Relaxed structures from a DFT study of Ga on As's site near the interface of pseudomorphic Al0.25Ga0.75As on GaAs(001)

They can include metastable forms and reference structures, such as a clean host or a free molecule. Learned potentials proposed many of the starting structures, and made any amorphous part.

A periodic cell (Al12As95Ga85), relaxed in r2SCAN:
192
Lattice="11.3359 0 0 0 11.3359 0 0 0 34.0223" pbc="T T T"
As 1.415 1.415 0.715
As 7.083 1.416 0.709
As 4.254 4.254 0.709
As 9.924 4.253 0.714
As 1.415 7.083 0.709
As 7.082 7.083 0.715
As 4.253 9.924 0.714
As 9.922 9.922 0.71
Ga 2.834 0.001 2.132
Ga 8.502 0.001 2.128
Ga 0.001 2.834 2.132
Ga 5.668 2.835 2.128
Ga 2.834 5.669 2.128
Ga 8.503 5.668 2.131
Ga 0 8.502 2.128
Ga 5.667 8.503 2.131
As 4.252 1.418 3.542
As 9.919 1.416 3.542
As 1.417 4.253 3.542
As 7.084 4.252 3.542
As 4.251 7.085 3.542
As 9.92 7.085 3.542
As 1.416 9.919 3.542
As 7.085 9.921 3.542
Ga -0.001 0 4.958
Ga 5.668 0.001 4.957
Ga 2.834 2.835 4.957
Ga 8.502 2.834 4.956
Ga 0 5.669 4.957
Ga 5.668 5.668 4.957
Ga 2.833 8.502 4.956
Ga 8.502 8.502 4.956
As 1.417 1.417 6.37
As 7.085 1.417 6.369
As 4.251 4.252 6.37
As 9.919 4.251 6.369
As 1.417 7.085 6.369
As 7.085 7.085 6.37
As 4.25 9.919 6.369
As 9.918 9.919 6.37
Ga 2.833 0 7.785
Ga 8.5 0 7.784
Ga -0.001 2.834 7.785
Ga 5.668 2.834 7.784
Ga 2.833 5.669 7.784
Ga 8.502 5.668 7.785
Ga -0.001 8.501 7.784
Ga 5.667 8.502 7.785
As 4.251 1.417 9.197
As 9.917 1.417 9.196
As 1.417 4.252 9.197
As 7.085 4.25 9.197
As 4.249 7.086 9.197
As 9.919 7.085 9.197
As 1.416 9.918 9.196
As 7.083 9.92 9.197
Ga 5.667 0.001 10.614
Ga 2.834 2.836 10.61
Ga 8.501 2.833 10.614
Ga 0 5.668 10.614
Ga 5.666 5.668 10.611
Ga 2.832 8.502 10.614
Ga 8.501 8.502 10.611
Ga 11.333 11.334 10.609
As 1.415 1.417 12.016
As 7.084 1.417 12.028
As 9.92 4.249 12.025
As 4.25 4.252 12.025
As 1.416 7.085 12.028
As 7.083 7.085 12.021
As 4.248 9.921 12.025
As 9.917 9.918 12.025
Ga 2.827 0.004 13.437
Ga 0.003 2.829 13.437
Ga 5.666 2.835 13.443
Ga 2.834 5.667 13.443
Ga 8.5 5.668 13.436
Ga 5.667 8.501 13.436
Ga 11.333 8.503 13.443
Ga 8.501 11.334 13.443
As 4.241 1.421 14.851
As 9.924 1.414 14.853
As 1.419 4.242 14.851
As 7.087 4.253 14.853
As 4.252 7.088 14.853
As 9.914 7.083 14.852
As 1.412 9.925 14.852
As 7.081 9.915 14.852
Ga 2.833 2.835 16.283
Ga 8.509 2.834 16.264
Ga 5.67 5.671 16.268
Ga 11.333 5.658 16.258
Ga 2.833 8.511 16.264
Ga 8.496 8.498 16.271
Ga 5.656 11.335 16.258
Ga 11.333 11.334 16.28
As 1.414 1.415 17.695
As 7.078 1.416 17.654
As 9.922 4.249 17.685
As 4.26 4.262 17.686
As 1.414 7.08 17.654
As 7.081 7.083 17.694
As 4.248 9.924 17.686
As 9.909 9.91 17.686
Ga 2.837 0.006 19.118
Ga 0.004 2.839 19.118
Ga 5.685 2.833 19.087
Ga 2.832 5.688 19.087
Ga 8.506 5.662 19.107
Ga 5.661 8.507 19.108
Ga 11.332 8.473 19.081
Ga 8.47 11.334 19.081
As 9.885 1.4 20.485
As 4.265 1.45 20.502
As 7.096 4.248 20.531
As 1.448 4.268 20.5
As 4.246 7.098 20.532
As 9.915 7.075 20.534
As 1.398 9.888 20.486
As 7.072 9.917 20.534
Al 5.646 0.025 21.932
Ga 8.514 2.809 21.944
Al 0.024 5.649 21.931
Al 5.674 5.675 21.939
Ga 2.809 8.516 21.945
Al 11.294 11.298 21.901
Ga 2.823 2.829 21.977
Ga 8.487 8.489 21.955
Ga 1.395 1.387 23.209
As 4.276 4.277 23.348
As 9.897 9.898 23.349
As 7.077 1.413 23.368
As 10.002 4.169 23.371
As 1.413 7.078 23.368
As 7.078 7.079 23.37
As 4.168 10.004 23.373
Ga 5.666 2.852 24.772
Ga 8.532 5.64 24.804
Ga 2.852 5.667 24.771
Ga 5.639 8.533 24.804
Ga 11.329 8.507 24.771
Ga 8.506 11.329 24.771
Ga 2.762 0.086 24.939
Ga 0.082 2.766 24.939
As 7.093 4.242 26.214
As 4.242 7.094 26.214
As 9.929 7.084 26.211
As 7.085 9.929 26.212
As 9.896 1.391 26.251
As 4.28 1.454 26.258
As 1.456 4.279 26.256
As 1.392 9.895 26.252
Al 5.675 5.675 27.626
Ga 8.498 8.497 27.637
Al 5.682 0 27.654
Ga 8.489 2.836 27.665
Ga 2.858 2.856 27.684
Al 0.001 5.681 27.653
Ga 2.836 8.489 27.666
Al 11.318 11.318 27.668
As 1.415 1.415 29.058
As 7.083 1.412 29.082
As 4.275 4.275 29.079
As 9.925 4.254 29.06
As 1.412 7.082 29.081
As 7.083 7.083 29.055
As 4.254 9.925 29.061
As 9.907 9.907 29.077
Ga 2.832 0.004 30.483
Ga 0.004 2.833 30.483
Ga 5.672 2.84 30.496
Ga 2.839 5.672 30.497
Ga 8.503 5.67 30.481
Ga 5.669 8.503 30.482
Ga 11.331 8.502 30.497
Ga 8.502 11.332 30.497
As 4.248 1.419 31.903
As 9.922 1.419 31.904
As 1.419 4.248 31.903
As 7.092 4.254 31.906
As 4.254 7.092 31.906
As 9.915 7.082 31.907
As 1.418 9.922 31.904
As 7.082 9.916 31.907
Al 0.002 0.003 33.318
Al 5.665 0.001 33.316
Ga 2.833 2.833 33.326
Ga 8.507 2.835 33.325
Al 0.001 5.666 33.316
Al 5.67 5.671 33.317
Ga 2.835 8.507 33.325
Ga 8.5 8.5 33.326

A periodic cell (Al12As95Ga85, charge +1, net moment 1 μB), relaxed in r2SCAN:
192
Lattice="11.3359 0 0 0 11.3359 0 0 0 34.0223" pbc="T T T"
As 1.407 1.405 0.709
As 7.076 1.408 0.707
As 4.248 4.247 0.707
As 9.916 4.246 0.709
As 1.409 7.075 0.707
As 7.076 7.074 0.71
As 4.247 9.914 0.709
As 9.916 9.915 0.707
Ga 5.665 2.83 2.129
Ga 11.332 2.828 2.13
Ga 2.831 5.664 2.129
Ga 8.499 5.662 2.13
Ga 5.664 8.498 2.13
Ga 11.333 8.497 2.129
Ga 2.829 11.33 2.13
Ga 8.498 11.332 2.128
As 4.248 1.413 3.539
As 9.916 1.412 3.54
As 1.413 4.248 3.539
As 7.081 4.248 3.541
As 4.248 7.081 3.54
As 9.917 7.081 3.54
As 1.413 9.915 3.541
As 7.081 9.916 3.54
Ga 5.667 -0.001 4.957
Ga 2.833 2.833 4.956
Ga 8.501 2.833 4.956
Ga -0.001 5.667 4.956
Ga 5.667 5.667 4.957
Ga 2.833 8.501 4.956
Ga 8.501 8.501 4.956
Ga -0.001 11.335 4.957
As 1.417 1.417 6.369
As 7.085 1.417 6.369
As 4.251 4.251 6.369
As 9.919 4.251 6.369
As 1.417 7.085 6.369
As 7.085 7.085 6.369
As 4.25 9.919 6.369
As 9.918 9.919 6.369
Ga 2.836 0.003 7.785
Ga 8.504 0.003 7.784
Ga 0.002 2.837 7.785
Ga 5.67 2.837 7.784
Ga 2.836 5.671 7.784
Ga 8.504 5.671 7.784
Ga 0.002 8.505 7.784
Ga 5.67 8.505 7.784
As 4.254 1.422 9.198
As 9.921 1.421 9.198
As 1.42 4.256 9.197
As 7.088 4.255 9.198
As 4.253 7.089 9.198
As 9.922 7.089 9.198
As 1.42 9.923 9.199
As 7.087 9.924 9.198
Ga 0.005 0.007 10.613
Ga 5.673 0.007 10.612
Ga 2.84 2.842 10.611
Ga 8.507 2.841 10.613
Ga 0.005 5.675 10.612
Ga 5.673 5.675 10.612
Ga 2.839 8.508 10.613
Ga 8.507 8.509 10.611
As 1.424 1.427 12.024
As 7.09 1.424 12.029
As 4.257 4.26 12.029
As 9.926 4.259 12.027
As 1.422 7.093 12.029
As 7.09 7.093 12.026
As 4.256 9.928 12.027
As 9.924 9.926 12.027
Ga 2.841 0.013 13.438
Ga 8.51 0.009 13.442
Ga 0.01 2.845 13.439
Ga 5.676 2.844 13.442
Ga 2.842 5.679 13.442
Ga 8.51 5.679 13.438
Ga 0.006 8.512 13.442
Ga 5.676 8.512 13.438
As 4.259 1.429 14.859
As 9.932 1.426 14.854
As 1.426 4.262 14.859
As 7.096 4.263 14.856
As 4.259 7.1 14.856
As 9.924 7.096 14.858
As 1.423 9.937 14.853
As 7.093 9.927 14.858
Ga 0.009 0.013 16.274
Ga 5.677 0.011 16.27
Ga 2.845 2.848 16.276
Ga 8.522 2.847 16.264
Ga 0.008 5.682 16.27
Ga 5.679 5.682 16.264
Ga 2.843 8.527 16.264
Ga 8.507 8.511 16.276
As 1.425 1.428 17.691
As 7.106 1.429 17.674
As 4.268 4.272 17.681
As 9.933 4.263 17.69
As 1.425 7.113 17.674
As 7.091 7.095 17.693
As 4.26 9.936 17.691
As 9.927 9.931 17.693
Ga 2.852 0.03 19.112
Ga 8.503 0.006 19.104
Ga 5.694 2.849 19.082
Ga 0.026 2.857 19.111
Ga 2.845 5.701 19.08
Ga 8.513 5.676 19.104
Ga 0.003 8.509 19.105
Ga 5.673 8.517 19.105
As 9.927 1.434 20.526
As 4.281 1.457 20.501
As 1.454 4.287 20.497
As 7.098 4.261 20.523
As 4.258 7.102 20.524
As 9.924 7.092 20.534
As 1.432 9.932 20.529
As 7.087 9.928 20.535
Al 5.657 0.025 21.933
Ga 8.493 2.827 21.947
Ga 2.841 2.852 21.946
Al 0.024 5.663 21.93
Al 5.679 5.682 21.934
Ga 2.828 8.499 21.95
Al 11.276 11.283 21.943
Ga 8.494 8.498 21.951
Ga 1.472 1.46 23.302
As 4.28 4.281 23.345
As 7.076 1.414 23.368
As 9.949 4.22 23.354
As 1.413 7.079 23.368
As 7.085 7.084 23.362
As 4.22 9.949 23.36
As 9.897 9.899 23.385
Ga 5.653 2.84 24.77
Ga 2.841 5.657 24.768
Ga 8.5 5.653 24.814
Ga 5.653 8.5 24.813
Ga 11.327 8.482 24.79
Ga 8.479 11.327 24.788
Ga 11.279 2.807 24.897
Ga 2.794 11.287 24.896
As 4.239 1.426 26.212
As 1.432 4.236 26.209
As 7.076 4.233 26.211
As 4.235 7.075 26.213
As 9.914 7.072 26.215
As 7.074 9.912 26.217
As 9.873 1.384 26.255
As 1.385 9.869 26.26
Al 5.661 5.66 27.632
Al 11.322 5.652 27.638
Ga 8.491 8.489 27.649
Al 5.655 11.321 27.639
Ga 2.832 2.827 27.664
Ga 8.467 2.833 27.675
Ga 2.833 8.464 27.676
Al 11.317 11.315 27.665
As 1.405 1.403 29.058
As 7.058 1.398 29.068
As 9.915 4.241 29.057
As 4.253 4.25 29.06
As 1.401 7.053 29.068
As 7.072 7.07 29.052
As 4.243 9.912 29.058
As 9.904 9.902 29.07
Ga 5.654 2.827 30.492
Ga 11.329 2.821 30.487
Ga 2.829 5.65 30.493
Ga 8.493 5.66 30.485
Ga 5.662 8.491 30.485
Ga 11.323 8.485 30.49
Ga 2.824 11.326 30.486
Ga 8.488 11.321 30.491
As 4.238 1.408 31.9
As 9.908 1.408 31.896
As 1.41 4.236 31.901
As 7.079 4.241 31.897
As 4.243 7.077 31.897
As 9.908 7.073 31.901
As 1.41 9.906 31.895
As 7.074 9.906 31.902
Ga 2.826 2.824 33.328
Ga 8.496 2.826 33.324
Al 5.663 5.661 33.314
Al 11.33 5.657 33.316
Ga 2.828 8.495 33.324
Ga 8.495 8.493 33.327
Al 5.659 11.329 33.316
Al 11.329 11.326 33.312

A periodic cell (Al12As95Ga85, charge +2), relaxed in r2SCAN:
192
Lattice="11.3359 0 0 0 11.3359 0 0 0 34.0223" pbc="T T T"
As 1.4 1.401 0.699
As 7.072 1.405 0.702
As 4.243 4.244 0.701
As 9.909 4.242 0.701
As 1.404 7.072 0.702
As 7.07 7.071 0.701
As 4.242 9.91 0.701
As 9.911 9.912 0.701
Ga 5.661 2.829 2.125
Ga 11.327 2.825 2.124
Ga 2.828 5.662 2.125
Ga 8.495 5.661 2.125
Ga 5.66 8.496 2.125
Ga 11.33 8.496 2.125
Ga 2.824 11.328 2.124
Ga 8.495 11.33 2.125
As 4.246 1.412 3.534
As 9.914 1.411 3.536
As 1.411 4.246 3.534
As 7.079 4.247 3.537
As 4.246 7.08 3.537
As 9.914 7.08 3.535
As 1.411 9.915 3.536
As 7.079 9.915 3.535
Ga -0.001 0 4.955
Ga 5.666 -0.001 4.954
Ga 2.832 2.833 4.953
Ga 8.502 2.834 4.954
Ga 5.667 5.667 4.955
Ga 11.335 5.667 4.954
Ga 2.833 8.502 4.954
Ga 8.501 8.501 4.954
As 1.418 1.419 6.367
As 7.086 1.419 6.367
As 4.252 4.252 6.367
As 9.92 4.252 6.368
As 1.418 7.087 6.367
As 7.086 7.087 6.367
As 4.251 9.921 6.368
As 9.92 9.921 6.367
Ga 2.839 0.006 7.785
Ga 8.507 0.005 7.784
Ga 0.006 2.84 7.785
Ga 5.673 2.84 7.784
Ga 2.839 5.673 7.784
Ga 8.507 5.673 7.783
Ga 0.005 8.507 7.784
Ga 5.673 8.508 7.783
As 4.258 1.425 9.199
As 9.927 1.425 9.2
As 1.425 4.259 9.199
As 7.091 4.259 9.199
As 4.258 7.092 9.199
As 9.926 7.092 9.198
As 1.424 9.927 9.2
As 7.092 9.927 9.198
Ga 0.01 0.011 10.616
Ga 5.679 0.012 10.613
Ga 2.846 2.847 10.613
Ga 8.512 2.845 10.614
Ga 0.011 5.68 10.613
Ga 5.678 5.679 10.615
Ga 2.845 8.512 10.614
Ga 8.513 8.514 10.612
As 1.433 1.434 12.032
As 7.097 1.429 12.03
As 4.264 4.264 12.034
As 9.932 4.266 12.03
As 1.428 7.098 12.03
As 7.098 7.099 12.03
As 4.265 9.933 12.03
As 9.93 9.931 12.031
Ga 2.852 0.016 13.443
Ga 8.518 0.016 13.444
Ga 5.685 2.848 13.446
Ga 0.016 2.852 13.443
Ga 2.848 5.685 13.446
Ga 8.518 5.684 13.444
Ga 0.015 8.518 13.444
Ga 5.684 8.518 13.444
As 4.273 1.434 14.867
As 9.941 1.433 14.857
As 1.433 4.274 14.867
As 7.107 4.267 14.862
As 4.267 7.107 14.862
As 9.934 7.104 14.866
As 1.432 9.941 14.857
As 7.104 9.935 14.866
Ga 0.021 0.021 16.274
Ga 5.692 0.015 16.282
Ga 2.853 2.853 16.275
Ga 8.534 2.852 16.271
Ga 0.015 5.692 16.282
Ga 5.686 5.686 16.266
Ga 2.852 8.534 16.271
Ga 8.516 8.517 16.281
As 1.434 1.435 17.694
As 7.127 1.436 17.693
As 4.275 4.275 17.682
As 9.946 4.266 17.701
As 1.435 7.127 17.692
As 7.1 7.101 17.695
As 4.266 9.947 17.701
As 9.943 9.943 17.7
Ga 2.86 0.045 19.121
Ga 8.525 0.006 19.122
Ga 0.045 2.86 19.121
Ga 5.698 2.854 19.085
Ga 2.854 5.699 19.085
Ga 8.52 5.68 19.104
Ga 0.005 8.524 19.121
Ga 5.68 8.521 19.104
As 4.288 1.465 20.512
As 1.464 4.288 20.512
As 7.103 4.265 20.518
As 4.266 7.103 20.517
As 9.931 7.1 20.535
As 7.099 9.932 20.535
As 9.962 1.448 20.565
As 1.448 9.96 20.562
Al 5.668 0.024 21.933
Al 0.023 5.668 21.933
Al 5.693 5.693 21.927
Ga 8.492 8.493 21.949
Ga 8.487 2.838 21.951
Ga 2.876 2.876 21.972
Ga 2.838 8.486 21.95
Al 11.254 11.25 21.991
Ga 1.505 1.51 23.346
As 9.912 4.26 23.348
As 4.259 9.912 23.347
As 7.078 1.415 23.369
As 4.303 4.304 23.352
As 1.415 7.078 23.369
As 7.086 7.087 23.361
As 9.881 9.882 23.413
Ga 5.653 2.836 24.769
Ga 11.217 2.809 24.833
Ga 2.835 5.654 24.77
Ga 8.478 5.662 24.817
Ga 5.662 8.479 24.817
Ga 11.325 8.463 24.802
Ga 2.808 11.214 24.833
Ga 8.463 11.326 24.802
As 4.204 1.416 26.168
As 9.866 1.387 26.246
As 1.414 4.207 26.17
As 7.068 4.231 26.212
As 4.23 7.069 26.212
As 9.901 7.064 26.219
As 1.384 9.867 26.245
As 7.063 9.903 26.218
Ga 2.811 2.812 27.642
Al 11.311 5.632 27.62
Al 5.65 5.652 27.633
Al 5.63 11.312 27.619
Ga 8.457 2.828 27.672
Ga 2.827 8.458 27.672
Ga 8.484 8.486 27.654
Al 11.316 11.317 27.65
As 7.037 1.393 29.049
As 4.236 4.237 29.044
As 1.392 7.039 29.049
As 7.064 7.065 29.049
As 1.397 1.398 29.051
As 9.907 4.233 29.051
As 4.231 9.909 29.051
As 9.902 9.903 29.058
Ga 5.64 2.821 30.483
Ga 11.322 2.816 30.482
Ga 2.819 5.642 30.483
Ga 8.485 5.655 30.481
Ga 5.654 8.487 30.481
Ga 11.315 8.476 30.477
Ga 2.815 11.323 30.482
Ga 8.474 11.316 30.477
As 4.23 1.404 31.894
As 9.896 1.405 31.884
As 1.402 4.231 31.894
As 7.07 4.235 31.885
As 4.234 7.071 31.885
As 9.902 7.069 31.893
As 1.404 9.897 31.884
As 7.068 9.903 31.893
Ga 2.821 2.822 33.323
Ga 8.488 2.822 33.318
Al 5.656 5.657 33.306
Al 11.325 5.654 33.311
Ga 2.821 8.489 33.318
Ga 8.489 8.49 33.321
Al 5.653 11.326 33.311
Al 11.319 11.32 33.3

A periodic cell (Al12As95Ga85, charge +2), relaxed in r2SCAN:
192
Lattice="11.3359 0 0 0 11.3359 0 0 0 34.0223" pbc="T T T"
As 1.401 1.406 0.701
As 7.073 1.407 0.703
As 4.243 4.247 0.703
As 9.911 4.245 0.703
As 1.405 7.076 0.703
As 7.071 7.075 0.703
As 4.243 9.913 0.703
As 9.911 9.915 0.703
Ga 5.662 2.83 2.125
Ga 11.329 2.827 2.126
Ga 2.828 5.664 2.126
Ga 8.495 5.662 2.125
Ga 5.661 8.497 2.127
Ga 11.33 8.497 2.125
Ga 2.825 11.33 2.125
Ga 8.496 11.332 2.126
As 4.246 1.412 3.535
As 9.915 1.412 3.537
As 1.412 4.248 3.536
As 7.08 4.248 3.537
As 4.247 7.081 3.538
As 9.915 7.081 3.536
As 1.411 9.916 3.537
As 7.08 9.916 3.537
Ga 0 -0.001 4.956
Ga 2.834 2.832 4.954
Ga 8.502 2.833 4.954
Ga 0 5.666 4.955
Ga 5.668 5.666 4.955
Ga 2.834 8.501 4.955
Ga 8.502 8.5 4.955
Ga 5.667 11.334 4.955
As 1.418 1.418 6.368
As 7.086 1.419 6.367
As 4.252 4.252 6.367
As 9.92 4.252 6.367
As 1.418 7.086 6.367
As 7.085 7.086 6.367
As 4.251 9.921 6.368
As 9.919 9.92 6.368
Ga 2.839 0.004 7.786
Ga 8.508 0.003 7.785
Ga 0.006 2.838 7.786
Ga 5.673 2.837 7.785
Ga 2.84 5.671 7.785
Ga 8.507 5.67 7.785
Ga 0.005 8.504 7.785
Ga 5.673 8.505 7.785
As 4.256 1.424 9.198
As 9.925 1.424 9.2
As 1.423 4.258 9.199
As 7.09 4.257 9.199
As 4.257 7.091 9.199
As 9.924 7.091 9.198
As 1.422 9.925 9.2
As 7.09 9.926 9.198
Ga 0.01 0.006 10.617
Ga 5.678 0.009 10.614
Ga 2.845 2.843 10.615
Ga 8.511 2.842 10.617
Ga 0.009 5.676 10.616
Ga 5.678 5.675 10.617
Ga 2.843 8.508 10.616
Ga 8.511 8.51 10.614
As 1.431 1.43 12.031
As 7.095 1.427 12.03
As 4.261 4.262 12.033
As 9.93 4.263 12.031
As 1.425 7.095 12.031
As 7.096 7.095 12.03
As 4.262 9.931 12.029
As 9.928 9.928 12.031
Ga 2.851 0.012 13.445
Ga 8.515 0.011 13.445
Ga 0.014 2.844 13.444
Ga 5.684 2.845 13.447
Ga 2.845 5.679 13.447
Ga 8.515 5.68 13.446
Ga 0.013 8.513 13.447
Ga 5.681 8.514 13.443
As 4.272 1.43 14.867
As 9.938 1.427 14.858
As 1.431 4.263 14.865
As 7.105 4.262 14.863
As 4.265 7.101 14.86
As 9.933 7.097 14.867
As 1.43 9.937 14.858
As 7.101 9.929 14.863
Ga 0.018 0.015 16.276
Ga 5.692 0.01 16.282
Ga 2.852 2.846 16.278
Ga 8.531 2.846 16.274
Ga 0.013 5.678 16.279
Ga 5.684 5.681 16.268
Ga 2.849 8.526 16.271
Ga 8.513 8.511 16.281
As 1.433 1.427 17.695
As 7.129 1.426 17.695
As 4.276 4.266 17.684
As 9.946 4.256 17.704
As 1.436 7.107 17.684
As 7.099 7.094 17.695
As 4.266 9.939 17.697
As 9.941 9.933 17.699
Ga 2.858 0.033 19.119
Ga 8.531 0.001 19.127
Ga 0.043 2.849 19.127
Ga 5.702 2.847 19.087
Ga 2.854 5.688 19.087
Ga 8.519 5.672 19.105
Ga 0.005 8.502 19.107
Ga 5.679 8.516 19.102
As 4.287 1.457 20.508
As 1.465 4.275 20.519
As 7.11 4.253 20.523
As 4.27 7.092 20.516
As 9.93 7.09 20.535
As 1.447 9.924 20.532
As 7.099 9.925 20.534
As 9.978 1.427 20.577
Al 5.675 0.029 21.926
Al 0.019 5.658 21.935
Al 5.695 5.684 21.927
Ga 2.83 8.471 21.937
Ga 8.49 8.487 21.948
Ga 8.505 2.832 21.956
Ga 2.883 2.86 21.98
Al 11.297 11.218 21.992
Ga 1.422 1.532 23.303
As 4.249 9.916 23.328
As 7.083 1.415 23.368
As 9.925 4.249 23.365
As 4.299 4.304 23.354
As 1.412 7.073 23.368
As 7.082 7.085 23.362
As 9.877 9.877 23.402
Ga 5.661 2.845 24.762
Ga 2.833 5.657 24.776
Ga 8.481 5.661 24.817
Ga 5.662 8.487 24.817
Ga 11.31 8.458 24.789
Ga 8.476 11.334 24.8
Ga 11.267 2.814 24.863
Ga 2.853 11.182 24.873
As 4.194 1.44 26.164
As 9.866 1.405 26.249
As 1.41 4.245 26.203
As 7.066 4.237 26.216
As 4.228 7.08 26.212
As 9.895 7.071 26.223
As 1.36 9.876 26.238
As 7.063 9.917 26.215
Al 5.648 5.662 27.633
Al 11.306 5.655 27.638
Al 5.626 11.324 27.616
Al 11.303 -0.001 27.655
Ga 2.8 2.833 27.652
Ga 8.455 2.836 27.674
Ga 2.826 8.471 27.669
Ga 8.478 8.496 27.652
As 7.032 1.404 29.05
As 4.237 4.247 29.049
As 1.395 1.405 29.056
As 9.904 4.242 29.057
As 1.389 7.062 29.059
As 7.062 7.072 29.05
As 4.23 9.92 29.05
As 9.898 9.91 29.061
Ga 5.639 2.83 30.487
Ga 11.318 2.824 30.484
Ga 2.817 5.653 30.483
Ga 8.483 5.663 30.484
Ga 5.651 8.494 30.479
Ga 11.312 8.492 30.486
Ga 2.814 11.331 30.484
Ga 8.469 11.324 30.476
As 4.23 1.41 31.897
As 9.894 1.409 31.886
As 1.402 4.238 31.894
As 7.07 4.241 31.89
As 4.234 7.078 31.887
As 9.902 7.075 31.896
As 1.404 9.908 31.891
As 7.066 9.908 31.894
Ga 2.819 2.827 33.324
Ga 8.488 2.827 33.319
Al 5.655 5.663 33.308
Al 11.324 5.659 33.312
Ga 2.821 8.494 33.319
Ga 8.488 8.495 33.322
Al 5.653 11.33 33.312
Al 11.318 11.327 33.304

A periodic cell (Al12As95Ga85, charge +3, net moment 1 μB), relaxed in r2SCAN:
192
Lattice="11.3359 0 0 0 11.3359 0 0 0 34.0223" pbc="T T T"
As 1.402 1.41 0.696
As 7.074 1.412 0.697
As 9.911 4.248 0.697
As 4.243 4.25 0.696
As 1.407 7.08 0.696
As 7.073 7.08 0.697
As 4.243 9.917 0.697
As 9.911 9.917 0.697
Ga 5.661 2.833 2.118
Ga 11.328 2.831 2.119
Ga 2.828 5.667 2.119
Ga 8.495 5.666 2.118
Ga 5.661 8.5 2.119
Ga 11.33 8.5 2.119
Ga 2.825 11.333 2.118
Ga 8.495 11.335 2.119
As 4.246 1.415 3.527
As 9.914 1.415 3.529
As 1.411 4.25 3.528
As 7.079 4.251 3.528
As 4.246 7.084 3.529
As 9.914 7.083 3.528
As 1.41 9.918 3.529
As 7.079 9.919 3.529
Ga 5.665 0.001 4.952
Ga 11.334 0.001 4.953
Ga 2.832 2.835 4.951
Ga 8.5 2.835 4.951
Ga 5.666 5.669 4.952
Ga 11.334 5.669 4.951
Ga 2.832 8.503 4.951
Ga 8.5 8.502 4.951
As 1.416 1.42 6.359
As 7.083 1.42 6.359
As 4.249 4.253 6.359
As 9.917 4.253 6.359
As 1.415 7.088 6.359
As 7.083 7.088 6.359
As 4.249 9.921 6.36
As 9.917 9.921 6.36
Ga 2.836 0.005 7.787
Ga 8.504 0.004 7.786
Ga 0.002 2.839 7.787
Ga 5.67 2.838 7.786
Ga 2.836 5.673 7.786
Ga 8.504 5.672 7.786
Ga 0.002 8.506 7.786
Ga 5.67 8.506 7.787
As 4.254 1.424 9.191
As 9.922 1.423 9.193
As 1.419 4.258 9.192
As 7.087 4.257 9.193
As 4.253 7.091 9.193
As 9.921 7.091 9.192
As 1.419 9.925 9.193
As 7.087 9.925 9.192
Ga 0.006 0.007 10.621
Ga 5.673 0.009 10.619
Ga 2.841 2.843 10.619
Ga 8.508 2.842 10.621
Ga 0.006 5.676 10.621
Ga 5.673 5.675 10.621
Ga 2.839 8.509 10.621
Ga 8.507 8.51 10.62
As 1.427 1.428 12.024
As 7.091 1.425 12.026
As 4.258 4.26 12.028
As 9.926 4.26 12.027
As 1.422 7.093 12.027
As 7.092 7.093 12.026
As 4.258 9.929 12.025
As 9.925 9.926 12.027
Ga 2.845 0.012 13.451
Ga 8.511 0.009 13.453
Ga 0.012 2.843 13.451
Ga 5.679 2.844 13.454
Ga 2.842 5.678 13.455
Ga 8.511 5.678 13.453
Ga 0.008 8.511 13.455
Ga 5.676 8.512 13.45
As 4.264 1.428 14.862
As 9.935 1.424 14.855
As 1.428 4.26 14.862
As 7.101 4.259 14.861
As 4.261 7.098 14.859
As 9.929 7.093 14.864
As 1.427 9.933 14.856
As 7.096 9.927 14.861
Ga 0.013 0.011 16.283
Ga 5.683 0.009 16.285
Ga 2.848 2.844 16.286
Ga 8.528 2.844 16.28
Ga 0.011 5.676 16.285
Ga 5.68 5.68 16.276
Ga 2.845 8.522 16.279
Ga 8.509 8.51 16.286
As 1.429 1.424 17.694
As 7.119 1.423 17.686
As 4.272 4.264 17.685
As 9.944 4.253 17.702
As 1.433 7.101 17.685
As 7.096 7.091 17.695
As 4.26 9.937 17.696
As 9.935 9.928 17.695
Ga 2.851 0.028 19.123
Ga 0.038 2.846 19.128
Ga 5.701 2.847 19.089
Ga 2.851 5.685 19.096
Ga 8.518 5.671 19.107
Ga 0.003 8.501 19.11
Ga 5.674 8.515 19.104
Ga 8.519 11.334 19.12
As 4.289 1.451 20.504
As 1.468 4.261 20.526
As 7.107 4.255 20.521
As 4.264 7.096 20.519
As 9.93 7.084 20.533
As 1.433 9.926 20.532
As 7.096 9.92 20.531
As 9.955 1.425 20.555
Al 5.681 0.03 21.922
Al 0.023 5.655 21.932
Al 5.693 5.687 21.926
Ga 2.818 8.476 21.938
Ga 8.488 8.481 21.945
Ga 8.501 2.829 21.951
Ga 2.911 2.858 21.983
Al 11.266 11.226 21.978
Ga 1.381 1.542 23.254
As 4.245 9.924 23.323
As 7.085 1.414 23.367
As 9.931 4.24 23.359
As 4.306 4.306 23.357
As 1.413 7.07 23.367
As 7.083 7.082 23.362
As 9.868 9.871 23.396
Ga 5.679 2.855 24.761
Ga 2.836 5.66 24.775
Ga 8.491 5.662 24.814
Ga 5.665 8.487 24.816
Ga 11.312 8.462 24.779
Ga 8.474 11.328 24.796
Ga 11.25 2.819 24.89
Ga 2.929 11.171 24.936
As 4.224 1.46 26.187
As 1.417 4.243 26.202
As 7.075 4.244 26.218
As 4.228 7.083 26.21
As 9.903 7.076 26.221
As 1.358 9.888 26.229
As 7.064 9.917 26.216
As 9.858 1.394 26.255
Al 5.652 5.668 27.63
Al 11.313 5.657 27.633
Ga 8.482 8.497 27.648
Al 5.642 11.327 27.627
Al 11.308 0.004 27.658
Ga 2.804 2.841 27.661
Ga 8.46 2.841 27.674
Ga 2.829 8.478 27.664
As 7.066 7.076 29.048
As 4.233 9.924 29.049
As 1.399 1.409 29.058
As 7.043 1.409 29.057
As 9.909 4.247 29.055
As 4.243 4.254 29.05
As 1.391 7.068 29.054
As 9.901 9.911 29.057
Ga 5.642 2.834 30.485
Ga 11.321 2.829 30.481
Ga 2.821 5.662 30.477
Ga 8.486 5.666 30.477
Ga 5.655 8.498 30.472
Ga 11.315 8.495 30.48
Ga 2.817 11.334 30.482
Ga 8.478 11.327 30.475
As 4.232 1.414 31.894
As 9.899 1.413 31.884
As 1.405 4.244 31.889
As 7.073 4.246 31.887
As 4.237 7.084 31.884
As 9.903 7.079 31.891
As 1.405 9.911 31.887
As 7.069 9.912 31.889
Ga 2.82 2.832 33.315
Ga 8.489 2.831 33.311
Al 5.656 5.667 33.301
Al 11.326 5.664 33.305
Ga 2.823 8.498 33.311
Ga 8.489 8.499 33.313
Al 5.655 11.334 33.306
Al 11.321 11.33 33.3
